Relaxed point defects in Mg3WN4 (Pmn21)

Each is one defect in a periodic cell, named by the atoms that it adds and removes. Nearby atoms may have rearranged, and its site needn't be the most stable one. Unless it was free, the lattice is the bulk crystal's, which may come from another functional.

W in place of one N atom (Mg24N31W9, charge -1), loosely relaxed in r2SCAN:
64
Lattice="6.7336 5.8209 -5.2435 6.7336 -5.8209 -5.2435 -6.7336 5.8209 -5.2435" pbc="T T T"
W 6.76 4.846 -13.184
Mg 3.426 4.938 -12.995
N 8.311 3.931 -12.623
N 5.206 3.957 -12.613
N 3.401 6.903 -12.434
Mg 5.113 3.877 -10.558
W 3.398 6.846 -10.589
W 3.377 1.007 -10.488
W 10.043 1.008 -10.483
Mg 1.704 3.924 -10.488
Mg 8.449 3.921 -10.53
Mg 1.735 9.734 -10.481
Mg 0.002 0.942 -10.436
Mg 6.722 1.056 -10.367
N 3.45 5.022 -10.163
N 1.803 1.903 -9.977
N 0.004 4.813 -9.977
N 1.813 7.704 -10.019
N 4.908 1.931 -9.902
N 8.556 1.972 -9.9
N 6.753 4.822 -9.784
N 0 10.624 -9.79
Mg 3.605 4.766 -8.112
W -0.334 4.991 -8.074
W 6.744 -0.992 -7.98
Mg 3.355 -0.915 -7.873
Mg -1.641 1.984 -7.94
W 6.773 4.839 -7.919
Mg 1.616 7.728 -7.931
Mg -1.672 7.782 -7.87
Mg 5.03 1.918 -7.822
Mg 8.415 1.992 -7.837
Mg 1.647 2.217 -7.745
N 5.166 -1.891 -7.468
N 8.336 -1.924 -7.494
N 0.016 0.818 -7.395
N 6.748 0.819 -7.439
N -1.745 3.9 -7.355
N 5.291 3.891 -7.336
N 8.322 3.989 -7.322
N -0.033 6.73 -7.223
N 3.305 1.019 -7.126
N 3.188 6.62 -7.141
N -3.325 6.823 -7.094
W 1.456 4.963 -6.646
Mg 5.069 -1.945 -5.355
W 3.375 0.939 -5.274
Mg 6.736 0.938 -5.335
Mg 0.01 0.954 -5.273
Mg -1.627 3.89 -5.315
Mg 4.985 3.912 -5.272
N 4.935 -3.948 -4.825
N 3.419 -0.859 -4.793
N -1.797 1.872 -4.702
N 4.926 1.882 -4.723
N -3.332 5.037 -4.703
N 0.14 4.825 -4.61
N 3.335 5.05 -4.631
N 1.82 1.61 -4.493
Mg 1.854 3.595 -4.521
Mg 3.339 -0.926 -2.671
Mg -1.746 1.878 -2.584
Mg 1.641 1.811 -2.419
N -0.069 0.781 -2.043

W in place of one N atom (Mg24N31W9, charge -3), loosely relaxed in r2SCAN:
64
Lattice="6.7336 5.8209 -5.2435 6.7336 -5.8209 -5.2435 -6.7336 5.8209 -5.2435" pbc="T T T"
W 6.814 4.322 -13.362
N 8.497 3.722 -12.63
N 5.047 3.805 -12.517
N 3.68 6.767 -12.447
W 5.885 5.949 -11.999
W 10.02 1 -10.554
Mg 8.373 3.946 -10.587
Mg 1.728 9.661 -10.642
W 3.356 0.979 -10.497
Mg 6.738 0.959 -10.469
Mg -0.039 0.877 -10.367
Mg 4.941 3.839 -10.437
Mg 1.679 3.905 -10.414
W 3.634 6.671 -10.449
N 1.86 7.641 -10.383
N 1.774 1.868 -9.986
N 0.051 10.556 -10.001
N 4.92 1.842 -9.911
N 8.517 1.888 -9.895
N 6.641 4.972 -9.88
N -0.021 4.86 -9.785
N 3.32 4.942 -9.804
Mg 1.715 7.67 -8.167
Mg -1.708 2.161 -8.132
W 6.718 4.868 -7.997
W 6.73 -0.959 -7.921
Mg 10.15 -0.969 -7.925
Mg 3.312 -0.915 -7.879
W -0.029 4.85 -7.92
Mg -1.646 7.727 -7.906
Mg 5.018 1.938 -7.847
Mg 3.316 4.794 -7.783
Mg 1.324 1.759 -7.696
Mg 8.541 1.881 -7.652
N 8.298 3.967 -7.505
N 6.722 0.833 -7.436
N 5.165 3.94 -7.404
N -1.643 4.061 -7.368
N 5.161 -1.759 -7.316
N 8.291 -1.795 -7.277
N 1.481 3.906 -7.329
N 0.028 6.62 -7.349
N 3.269 1.074 -7.134
N 3.233 6.746 -7.142
N -3.324 6.82 -7.101
Mg 5 -1.798 -5.279
W 3.351 1.042 -5.275
Mg 6.777 0.96 -5.346
Mg -1.72 3.843 -5.26
Mg 1.687 3.899 -5.259
Mg 5.06 3.881 -5.321
N 4.882 -3.837 -4.979
N 4.976 1.839 -4.796
N 3.368 5.013 -4.771
N 3.322 -0.753 -4.733
N -3.374 5.006 -4.743
Mg 0.054 1.301 -4.623
N 1.979 2.029 -4.477
N -0.012 4.791 -4.542
N -1.911 2.005 -4.342
Mg 3.316 -0.876 -2.666
Mg 1.746 2.014 -2.41
Mg -1.761 1.997 -2.304
N 0.013 0.856 -2.195

W in place of one N atom (Mg24N31W9, charge +2, atomic moments summing to 0.9 μB), loosely relaxed in r2SCAN:
64
Lattice="6.7336 5.8209 -5.2435 6.7336 -5.8209 -5.2435 -6.7336 5.8209 -5.2435" pbc="T T T"
W 6.747 4.815 -13.18
Mg 3.454 4.922 -13.031
N 5.199 3.906 -12.62
N 8.307 3.932 -12.611
N 3.401 6.887 -12.48
Mg 1.725 3.883 -10.606
Mg 5.048 3.904 -10.551
W 3.381 6.847 -10.624
W 3.348 0.997 -10.514
W 10.163 1.032 -10.457
Mg 8.442 3.896 -10.524
Mg 1.721 9.738 -10.512
Mg 6.56 1.174 -10.223
N 3.385 5.036 -10.137
N 8.535 1.843 -9.984
N 1.761 1.889 -10.013
N 1.812 7.707 -10.045
N 4.807 1.978 -9.868
N 0.081 4.803 -9.866
N 6.727 4.768 -9.779
N -0.001 10.616 -9.786
Mg 3.49 4.891 -8.086
W 6.743 -0.968 -8.001
W -0.09 4.838 -8.008
Mg 1.665 7.804 -7.982
Mg 3.352 -0.919 -7.872
Mg 1.599 1.938 -7.897
Mg -1.612 1.971 -7.88
Mg 8.414 1.971 -7.853
W 6.722 4.805 -7.923
Mg -1.649 7.723 -7.877
Mg 4.983 1.951 -7.788
N 5.193 -1.871 -7.466
N 8.327 -1.917 -7.524
N -0.01 0.779 -7.357
N 6.724 0.82 -7.449
N 8.298 3.96 -7.356
N -1.587 3.945 -7.343
N 5.166 3.932 -7.343
N 0.047 6.641 -7.193
N 3.281 1.032 -7.132
N 3.265 6.746 -7.11
N -3.316 6.795 -7.117
W 1.509 5.471 -6.282
Mg 5.1 -1.917 -5.336
W 3.364 0.928 -5.28
Mg 6.75 0.943 -5.322
Mg -1.666 3.901 -5.266
Mg 5.035 3.871 -5.262
Mg 6.732 -4.914 -5.246
Mg -0.017 0.894 -5.249
N 4.996 -3.898 -4.753
N 3.42 -0.869 -4.782
N 4.928 1.842 -4.737
N -1.811 1.878 -4.744
N -3.342 5.036 -4.708
N 3.318 5.001 -4.748
N 1.794 1.664 -4.576
N 0.15 4.872 -4.646
Mg 1.844 3.605 -4.455
Mg 3.371 -0.962 -2.657
Mg -1.706 1.906 -2.648
Mg 1.644 1.764 -2.47
N -0.076 0.762 -2.092

W in place of one N atom (Mg24N31W9, charge +4, atomic moments summing to 0.9 μB), loosely relaxed in r2SCAN:
64
Lattice="6.7336 5.8209 -5.2435 6.7336 -5.8209 -5.2435 -6.7336 5.8209 -5.2435" pbc="T T T"
W 6.734 4.909 -13.187
N 5.189 4.031 -12.593
N 8.279 4.032 -12.592
N 3.162 6.695 -12.352
Mg 1.723 3.902 -10.724
W 3.267 1.067 -10.519
W 10.202 1.067 -10.519
Mg 4.994 3.952 -10.495
Mg 8.475 3.952 -10.495
W 3.264 6.753 -10.512
Mg 1.658 9.704 -10.528
Mg 6.735 1.269 -10.367
N 4.83 1.93 -9.968
N 8.64 1.93 -9.968
N 1.665 1.973 -9.853
N 3.273 4.983 -9.941
N 1.751 7.7 -9.933
N 6.734 4.806 -9.817
N 0 10.623 -9.768
W 0.002 3.052 -8.689
W 6.734 -0.997 -8.152
W 6.734 4.809 -7.96
Mg 3.345 -0.959 -7.947
Mg 10.124 -0.958 -7.947
Mg 5.077 1.956 -7.896
Mg 8.392 1.956 -7.896
Mg -3.362 4.889 -7.855
Mg 3.363 4.889 -7.855
Mg -1.685 7.824 -7.846
Mg 1.687 7.825 -7.846
N 5.204 -1.906 -7.621
N 8.265 -1.906 -7.623
Mg -1.931 1.773 -7.636
Mg 1.932 1.77 -7.635
N 6.734 0.737 -7.51
N 0 0.996 -7.502
N -1.507 3.846 -7.405
N 1.508 3.845 -7.407
N 5.172 3.94 -7.373
N 8.297 3.94 -7.374
N 0 6.752 -7.275
N 3.574 0.874 -7.108
N -3.411 6.888 -7.122
N 3.413 6.887 -7.122
W 0 4.966 -6.926
Mg 5.013 -1.918 -5.479
Mg 6.734 -4.963 -5.338
Mg 0 0.929 -5.306
W 3.471 0.932 -5.268
Mg 6.735 0.989 -5.279
Mg 5.077 3.883 -5.285
Mg -1.9 3.803 -5.124
Mg 1.9 3.804 -5.123
N 0 4.843 -4.909
N -1.847 1.806 -4.844
N 1.849 1.806 -4.845
N -3.435 5.083 -4.777
N 3.437 5.083 -4.777
N 3.461 -0.838 -4.697
N 4.984 1.878 -4.689
N 5.069 -3.847 -4.609
Mg -1.641 1.849 -2.744
Mg 1.643 1.849 -2.745
N 0.001 0.778 -2.158

W in place of one N atom (Mg24N31W9, charge +6, atomic moments summing to 0.8 μB), loosely relaxed in r2SCAN:
64
Lattice="6.7336 5.8209 -5.2435 6.7336 -5.8209 -5.2435 -6.7336 5.8209 -5.2435" pbc="T T T"
W 6.734 4.894 -13.231
N 5.203 4.049 -12.638
N 8.266 4.049 -12.638
N 3.199 6.744 -12.293
Mg 1.783 4.003 -10.65
W 3.288 1.03 -10.559
W 10.182 1.031 -10.559
Mg 6.734 1.029 -10.5
Mg 4.995 3.91 -10.544
Mg 8.474 3.91 -10.544
W 3.26 6.775 -10.454
Mg 1.702 9.667 -10.527
N 1.518 1.937 -10.002
N 4.83 1.885 -10.018
N 8.638 1.885 -10.019
N 6.734 4.689 -9.888
N 3.342 4.999 -9.9
N 1.772 7.714 -9.864
N 0 10.601 -9.81
W 0.002 2.359 -8.977
W 6.734 4.727 -8.047
Mg 3.368 -0.912 -7.926
W 6.734 -0.95 -7.944
Mg 10.101 -0.912 -7.927
Mg 5.082 1.92 -7.907
Mg 8.387 1.92 -7.907
W 0 4.886 -7.895
Mg 3.407 4.863 -7.847
Mg -1.675 7.816 -7.809
Mg 1.676 7.816 -7.81
N 0.001 1.063 -7.504
N -1.491 3.859 -7.5
N 1.491 3.858 -7.502
N 5.165 -1.87 -7.436
N 8.303 -1.87 -7.438
N 5.187 3.918 -7.371
N 8.281 3.918 -7.371
N 0.001 6.652 -7.374
N 6.734 0.799 -7.311
N -3.424 6.86 -7.138
N 3.425 6.86 -7.138
N 3.536 0.923 -7.049
Mg -1.831 1.912 -7.042
Mg 1.833 1.912 -7.041
Mg 6.734 -5.211 -5.715
Mg 4.953 -1.818 -5.405
Mg 6.734 1.152 -5.262
Mg 5.033 3.846 -5.283
W 3.477 0.953 -5.21
Mg -1.696 4.002 -5.131
Mg 1.697 4.001 -5.13
Mg 0.001 0.916 -4.882
N -1.84 1.923 -4.889
N 1.843 1.922 -4.889
N 5.217 -3.884 -4.756
N -3.412 5.09 -4.791
N 3.412 5.09 -4.792
N 3.393 -0.822 -4.656
N 4.963 1.894 -4.62
N 0 4.925 -4.558
Mg -1.683 1.977 -2.756
Mg 1.684 1.977 -2.756
Mg 3.327 -0.958 -2.603
N 0.001 0.783 -2.473

W in place of one N atom (Mg24N31W9, charge -2, atomic moments summing to 0.7 μB), loosely relaxed in r2SCAN:
64
Lattice="6.7336 5.8209 -5.2435 6.7336 -5.8209 -5.2435 -6.7336 5.8209 -5.2435" pbc="T T T"
W 6.804 4.366 -13.346
N 8.485 3.749 -12.622
N 5.056 3.819 -12.483
N 3.645 6.762 -12.412
W 5.916 5.938 -11.953
W 10.045 0.999 -10.577
Mg 8.388 3.957 -10.586
Mg 1.713 9.681 -10.613
W 3.355 0.97 -10.487
Mg 6.73 0.952 -10.473
W 3.485 6.723 -10.478
Mg -0.036 0.894 -10.432
Mg 4.937 3.819 -10.402
Mg 1.663 3.886 -10.414
N 1.825 7.659 -10.208
N 1.77 1.86 -9.977
N 0.033 10.59 -9.994
N 4.92 1.829 -9.897
N 8.528 1.886 -9.935
N 3.302 4.968 -9.86
N 6.648 4.965 -9.884
N -0.031 4.847 -9.782
Mg -1.696 2.15 -8.11
W 6.719 4.857 -8.001
Mg 1.679 7.677 -8.047
W 6.739 -0.961 -7.916
Mg 10.145 -0.988 -7.919
Mg 3.321 -0.915 -7.875
W -0.033 4.846 -7.919
Mg -1.658 7.733 -7.888
Mg 5.029 1.928 -7.837
Mg 8.512 1.893 -7.789
Mg 3.31 4.798 -7.821
Mg 1.352 1.758 -7.706
N 8.291 3.943 -7.488
N 6.748 0.834 -7.406
N 5.154 3.945 -7.429
N -1.64 4.051 -7.365
N 5.167 -1.786 -7.337
N 8.29 -1.805 -7.276
N 1.484 3.907 -7.339
N 0.012 6.618 -7.343
N 3.274 6.751 -7.172
N 3.284 1.068 -7.127
N -3.325 6.813 -7.089
Mg 4.995 -1.817 -5.29
Mg 6.758 0.947 -5.315
W 3.368 1.045 -5.269
Mg -1.708 3.854 -5.267
Mg 1.7 3.908 -5.267
Mg 5.06 3.892 -5.335
N 4.885 -3.848 -4.94
N 4.986 1.857 -4.783
N 3.377 5.027 -4.767
N 3.332 -0.749 -4.723
N -3.372 4.995 -4.738
Mg 0.118 1.285 -4.596
N -1.887 1.947 -4.487
N 2.005 2.045 -4.475
N 0.002 4.794 -4.533
Mg 3.318 -0.882 -2.657
Mg -1.759 1.99 -2.419
Mg 1.761 2.014 -2.411
N 0.013 0.862 -2.235

W in place of one Mg atom (Mg23N32W9, charge +4), loosely relaxed in r2SCAN:
64
Lattice="6.7336 5.8209 -5.2435 6.7336 -5.8209 -5.2435 -6.7336 5.8209 -5.2435" pbc="T T T"
W 6.761 4.819 -13.157
N 8.283 3.943 -12.601
N 5.22 3.967 -12.599
N 3.38 6.812 -12.385
Mg 6.759 0.927 -10.477
W 3.39 0.984 -10.506
W 10.092 0.984 -10.54
Mg 5.038 3.906 -10.491
Mg 8.415 3.858 -10.465
Mg 1.689 3.984 -10.537
Mg 0.014 6.765 -10.491
W 3.366 6.807 -10.534
Mg 1.702 9.684 -10.539
N 4.924 1.857 -9.983
N 8.541 1.864 -9.968
N 3.36 5.007 -9.961
N 1.806 7.699 -9.977
N 6.734 4.815 -9.796
N 1.753 1.915 -9.739
N -0.02 4.808 -9.722
N 0.03 10.639 -9.737
Mg 3.387 -1.037 -7.907
W 6.721 -1.001 -7.929
Mg 10.097 -0.936 -7.873
W 1.675 1.935 -7.855
Mg 5.15 1.949 -7.898
Mg 8.406 1.904 -7.866
Mg -1.754 1.981 -7.897
W -0.043 4.829 -7.902
W 6.742 4.818 -7.936
Mg 3.457 4.905 -7.878
Mg 1.677 7.728 -7.89
Mg -1.672 7.761 -7.843
N 8.283 -1.896 -7.353
N 0.138 0.955 -7.37
N 8.294 3.933 -7.377
N -1.587 3.985 -7.358
N -0.01 6.589 -7.354
N 5.167 -1.88 -7.348
N 6.721 0.775 -7.343
N 3.253 1.078 -7.266
N 1.578 3.743 -7.337
N 5.197 3.919 -7.344
N 3.351 6.812 -7.15
N -3.398 6.859 -7.089
Mg 6.635 -4.901 -5.296
Mg 5.032 -1.945 -5.263
W 3.36 0.998 -5.278
Mg -1.696 3.88 -5.238
Mg 5.039 3.904 -5.25
Mg -0.034 0.956 -5.118
Mg 1.727 3.912 -5.119
N 3.361 -0.763 -4.763
N 4.917 -3.935 -4.72
N -1.816 1.887 -4.726
N 1.824 1.867 -4.733
N 4.893 1.863 -4.729
N -3.361 5.041 -4.745
N 3.384 5.016 -4.729
N -0.006 4.802 -4.545
Mg 3.323 -0.924 -2.618
Mg -1.686 1.925 -2.621
Mg 1.637 1.936 -2.625
N 0.007 0.789 -2.117

W in place of one Mg atom (Mg23N32W9, charge +3, atomic moments summing to 0.9 μB), loosely relaxed in r2SCAN:
64
Lattice="6.7336 5.8209 -5.2435 6.7336 -5.8209 -5.2435 -6.7336 5.8209 -5.2435" pbc="T T T"
W 6.763 4.798 -13.172
N 8.295 3.928 -12.6
N 5.209 3.958 -12.599
N 3.38 6.818 -12.392
Mg 6.743 0.936 -10.473
W 3.363 0.997 -10.496
W 10.094 0.987 -10.536
Mg 5.04 3.901 -10.494
Mg 8.418 3.864 -10.471
Mg 1.686 3.953 -10.516
Mg 0.009 6.769 -10.492
W 3.366 6.81 -10.54
Mg 1.708 9.689 -10.531
N 4.911 1.866 -9.974
N 8.536 1.866 -9.97
N 3.364 5.012 -9.979
N 1.805 7.697 -9.978
N 1.731 1.911 -9.765
N 6.734 4.814 -9.789
N 0.024 10.624 -9.757
N -0.019 4.818 -9.73
Mg 3.387 -1.015 -7.895
W 6.725 -0.999 -7.925
Mg 10.097 -0.94 -7.867
Mg 5.123 1.935 -7.887
Mg 8.407 1.911 -7.869
Mg -1.722 1.96 -7.886
W -0.025 4.833 -7.904
W 6.742 4.819 -7.931
Mg 3.453 4.906 -7.89
Mg 1.679 7.727 -7.887
W 1.676 1.945 -7.811
Mg -1.684 7.756 -7.842
N 0.117 0.882 -7.374
N 1.628 3.822 -7.375
N 8.297 3.935 -7.371
N -1.569 3.975 -7.353
N 5.171 -1.88 -7.342
N 8.282 -1.892 -7.345
N 6.726 0.781 -7.345
N 5.195 3.917 -7.347
N -0.01 6.595 -7.348
N 3.296 1.032 -7.23
N 3.359 6.816 -7.147
N -3.416 6.867 -7.089
Mg 6.661 -4.889 -5.275
Mg 5.031 -1.942 -5.253
W 3.357 0.994 -5.271
Mg 5.034 3.9 -5.254
Mg -0.039 0.947 -5.167
Mg -1.699 3.891 -5.236
Mg 1.721 3.921 -5.164
N 1.798 1.883 -4.765
N 4.916 -3.936 -4.715
N 3.359 -0.77 -4.743
N -1.816 1.89 -4.728
N 4.895 1.867 -4.726
N -3.367 5.044 -4.735
N 3.38 5.018 -4.726
N -0.003 4.808 -4.542
Mg 3.334 -0.922 -2.606
Mg -1.68 1.927 -2.622
Mg 1.628 1.939 -2.644
N 0.001 0.789 -2.111

One interstitial Mg atom (Mg61N80W20, charge +2), loosely relaxed in r2SCAN:
161
Lattice="-13.4673 0 0 -6.7336 -5.8209 10.487 -6.7336 11.6418 5.2435" pbc="T T T"
W -13.465 -0.999 2.564
W -6.736 -0.999 2.564
Mg -10.101 -0.94 2.621
Mg -3.367 -0.944 2.575
Mg -15.126 1.916 2.65
Mg -11.793 1.932 2.619
Mg -8.409 1.932 2.619
Mg -5.075 1.915 2.65
W -13.491 4.814 2.588
W -6.71 4.814 2.588
Mg -10.101 4.904 2.632
Mg -3.367 4.881 2.63
N -13.456 0.786 3.131
N -6.746 0.786 3.131
N -15.036 3.914 3.138
N -5.166 3.914 3.138
N -11.91 3.959 3.138
N -8.292 3.959 3.137
N -13.592 6.575 3.22
N -6.61 6.575 3.22
N -10.101 1.008 3.341
N -3.367 0.981 3.317
N -10.101 6.962 3.257
N -16.834 6.839 3.352
W -10.1 6.85 5.148
Mg -15.167 -1.919 5.222
Mg -11.766 -1.921 5.238
Mg -8.435 -1.921 5.238
Mg -5.033 -1.919 5.223
Mg -13.456 0.939 5.234
Mg -6.744 0.938 5.234
W -16.834 0.978 5.174
W -10.1 0.99 5.198
Mg -15.17 3.884 5.231
Mg -11.768 3.887 5.228
Mg -8.432 3.888 5.227
Mg -5.03 3.884 5.232
W -16.834 6.815 5.207
Mg -11.763 9.739 5.227
Mg -8.438 9.74 5.227
Mg -13.519 6.753 5.312
Mg -6.681 6.753 5.312
Mg -18.504 9.718 5.255
Mg -15.164 9.718 5.255
N -15.277 1.872 5.734
N -4.924 1.872 5.734
N -16.834 5.018 5.748
N -10.1 5.063 5.692
N -11.667 7.715 5.712
N -8.534 7.715 5.712
N -10.101 10.905 5.664
N -16.834 -0.8 5.76
N -10.1 -0.799 5.764
N -11.657 1.885 5.762
N -8.543 1.885 5.761
N -18.373 7.712 5.798
N -15.294 7.712 5.798
N -16.834 10.846 5.751
N -20.209 10.639 5.946
N -13.459 10.639 5.945
N -13.471 -1.006 5.967
N -6.73 -1.006 5.967
N -13.464 4.799 5.953
N -6.736 4.799 5.952
W -13.482 -0.964 7.824
W -6.718 -0.965 7.824
Mg -18.53 1.927 7.812
Mg -15.139 1.928 7.813
W -20.212 4.827 7.801
W -13.456 4.826 7.802
Mg -16.834 4.857 7.827
Mg -10.1 4.894 7.833
Mg -11.797 7.754 7.845
Mg -8.406 7.754 7.844
Mg -18.533 -3.892 7.862
Mg -15.136 -3.891 7.862
Mg -11.833 -3.806 7.862
Mg -8.369 -3.806 7.862
Mg -16.834 -0.956 7.859
Mg -10.101 -0.922 7.873
Mg -11.804 1.932 7.859
Mg -8.396 1.932 7.858
Mg -18.516 7.739 7.892
Mg -15.154 7.739 7.892
N -18.644 3.932 8.347
N -15.024 3.932 8.348
N -18.645 -1.878 8.395
N -15.023 -1.877 8.395
N -11.923 -1.828 8.404
N -8.278 -1.828 8.404
N -13.492 0.825 8.393
N -6.709 0.824 8.393
N -11.898 3.952 8.374
N -8.302 3.952 8.374
N -20.205 6.619 8.361
N -13.464 6.618 8.361
N -21.768 9.761 8.357
N -18.644 9.751 8.382
N -15.025 9.751 8.381
N -11.901 9.761 8.357
N -10.101 -4.545 8.646
N -16.834 1.017 8.599
N -10.1 1.028 8.59
N -16.834 6.764 8.644
N -10.101 6.834 8.571
W -16.834 -4.825 10.44
W -16.834 0.974 10.441
W -10.1 1.012 10.444
Mg -18.583 3.95 10.386
Mg -15.085 3.95 10.386
W -10.101 6.823 10.432
Mg -20.202 -4.865 10.506
Mg -13.466 -4.865 10.506
W -10.1 -4.716 10.496
Mg -18.515 -1.931 10.491
Mg -15.153 -1.931 10.491
Mg -11.776 -1.879 10.5
Mg -8.425 -1.879 10.501
Mg -20.192 0.98 10.492
Mg -13.476 0.98 10.492
Mg -21.918 3.912 10.474
Mg -11.75 3.912 10.474
Mg -20.214 6.787 10.47
W -16.834 6.76 10.494
Mg -13.455 6.787 10.47
N -18.393 -3.936 11.005
N -15.276 -3.936 11.004
N -16.834 -0.791 11.007
N -10.1 -0.768 11.015
N -22.002 1.909 11.01
N -11.666 1.909 11.01
N -10.1 5.04 11.015
N -22.01 7.711 11.001
N -18.379 7.683 11.016
N -15.29 7.683 11.016
N -11.659 7.711 11.001
N -11.679 -3.885 11.053
N -8.521 -3.885 11.053
N -18.327 1.954 11.118
N -15.34 1.954 11.118
N -16.834 4.938 11.138
N -20.191 -0.961 11.219
N -13.477 -0.961 11.219
N -20.218 4.839 11.208
N -13.45 4.839 11.208
Mg -16.835 3.075 12.276
Mg -21.905 1.936 13.102
Mg -11.764 1.936 13.102
W -20.158 4.827 13.053
W -13.511 4.827 13.053
Mg -23.568 4.884 13.12
Mg -18.746 1.826 13.292
Mg -14.922 1.827 13.292
Mg -16.834 5.217 13.378
N -21.709 3.948 13.63
N -18.522 3.916 13.55
N -15.147 3.916 13.551
N -11.96 3.948 13.63
N -20.17 6.606 13.623
N -13.499 6.606 13.623
N -23.568 6.828 13.824

One Mg vacancy (Mg59N80W20, charge -2), loosely relaxed in r2SCAN:
159
Lattice="-13.4673 0 0 -6.7336 -5.8209 10.487 -6.7336 11.6418 5.2435" pbc="T T T"
W -13.467 -1.021 2.597
W -6.734 -0.995 2.582
Mg -10.121 -0.944 2.621
Mg -3.346 -0.945 2.621
Mg -15.105 1.894 2.555
Mg -11.83 1.895 2.554
Mg -8.404 1.921 2.592
Mg -5.066 1.92 2.593
W -13.468 4.827 2.586
W -6.734 4.836 2.577
Mg -10.113 4.863 2.619
Mg -3.355 4.862 2.62
N -13.467 0.801 3.144
N -6.735 0.795 3.145
N -8.294 3.941 3.135
N -5.175 3.94 3.135
N -6.734 6.625 3.139
N -15.017 3.934 3.156
N -11.918 3.934 3.155
N -13.468 6.621 3.153
N -16.824 6.819 3.337
N -10.111 6.82 3.336
N -10.101 1.012 3.359
N -3.367 1.011 3.359
Mg -8.438 -1.919 5.247
Mg -5.029 -1.919 5.247
Mg -13.466 0.947 5.211
W -16.834 1 5.207
W -10.1 1 5.207
Mg -6.733 0.952 5.239
Mg -8.433 3.899 5.233
Mg -5.034 3.9 5.233
W -16.826 6.812 5.198
W -10.109 6.812 5.197
Mg -6.733 6.802 5.246
Mg -15.184 9.717 5.249
Mg -11.751 9.716 5.249
Mg -18.509 9.779 5.218
Mg -8.426 9.779 5.218
Mg -15.163 -1.918 5.259
Mg -11.77 -1.918 5.258
Mg -15.157 3.89 5.251
Mg -11.777 3.89 5.251
Mg -13.467 6.769 5.256
N -18.373 7.711 5.746
N -8.561 7.711 5.744
N -16.834 -0.787 5.781
N -10.1 -0.786 5.781
N -15.272 1.883 5.778
N -11.661 1.884 5.778
N -8.537 1.895 5.768
N -4.93 1.895 5.768
N -16.832 5.02 5.762
N -10.101 5.02 5.761
N -15.27 7.7 5.78
N -11.664 7.699 5.779
N -16.827 10.845 5.784
N -10.108 10.844 5.783
N -6.733 4.831 5.949
N -13.467 -0.986 5.991
N -6.734 -0.996 5.96
N -13.467 4.828 5.988
N -20.202 10.475 6.045
N -13.467 10.606 5.968
W -13.467 -0.976 7.841
W -6.734 -0.981 7.818
W -20.201 4.837 7.808
W -13.466 4.831 7.849
Mg -18.531 7.782 7.849
Mg -8.403 7.782 7.848
Mg -18.536 -3.898 7.901
Mg -15.133 -3.887 7.864
Mg -11.801 -3.886 7.863
Mg -8.399 -3.899 7.901
Mg -16.836 -0.944 7.878
Mg -10.099 -0.944 7.878
Mg -18.531 1.931 7.86
Mg -15.135 1.926 7.863
Mg -11.797 1.927 7.864
Mg -8.402 1.931 7.86
Mg -16.836 4.885 7.866
Mg -10.097 4.886 7.866
Mg -15.129 7.749 7.893
Mg -11.805 7.75 7.893
N -18.647 -1.868 8.382
N -15.025 -1.871 8.396
N -11.909 -1.871 8.397
N -8.288 -1.868 8.382
N -13.466 0.814 8.406
N -6.733 0.811 8.386
N -18.645 3.943 8.378
N -15.037 3.934 8.378
N -11.896 3.935 8.378
N -8.289 3.943 8.378
N -20.201 6.624 8.362
N -13.466 6.612 8.432
N -21.779 9.751 8.443
N -18.622 9.752 8.443
N -15.027 9.766 8.396
N -11.908 9.766 8.396
N -16.836 1.01 8.585
N -10.097 1.01 8.585
N -16.845 6.832 8.576
N -10.089 6.832 8.576
W -16.785 -4.816 10.433
W -10.151 -4.816 10.433
W -16.842 0.99 10.445
W -10.092 0.99 10.445
W -16.848 6.82 10.438
W -10.087 6.82 10.438
Mg -13.468 -4.914 10.463
Mg -18.515 -1.939 10.481
Mg -15.167 -1.947 10.5
Mg -11.768 -1.948 10.501
Mg -8.421 -1.94 10.481
Mg -20.201 0.939 10.491
Mg -13.467 0.956 10.507
Mg -21.898 3.894 10.48
Mg -18.504 3.894 10.48
Mg -15.191 3.872 10.475
Mg -11.743 3.872 10.476
Mg -20.201 6.769 10.477
Mg -13.467 6.729 10.618
N -11.745 -3.95 10.993
N -15.191 -3.949 10.993
N -18.19 -3.844 11.038
N -8.746 -3.844 11.039
N -16.837 -0.792 11.002
N -10.098 -0.792 11.003
N -22 1.885 11.01
N -18.402 1.884 11.009
N -15.287 1.867 11.017
N -11.647 1.868 11.017
N -16.845 5.023 10.991
N -10.09 5.024 10.992
N -21.994 7.706 11.01
N -18.408 7.705 11.009
N -15.305 7.719 10.993
N -11.63 7.719 10.993
N -13.468 4.705 11.12
N -20.202 -1.002 11.214
N -13.467 -0.994 11.209
N -20.201 4.811 11.187
W -20.201 4.822 13.049
W -13.468 4.81 12.992
Mg -21.865 1.928 13.109
Mg -18.537 1.928 13.108
Mg -15.144 1.947 13.123
Mg -11.79 1.946 13.123
Mg -23.57 4.903 13.111
Mg -16.834 4.904 13.11
N -13.467 6.607 13.277
N -21.758 3.938 13.624
N -18.645 3.937 13.624
N -15.05 3.956 13.605
N -11.886 3.955 13.606
N -20.201 6.609 13.594
N -23.555 6.85 13.8
N -16.847 6.85 13.801
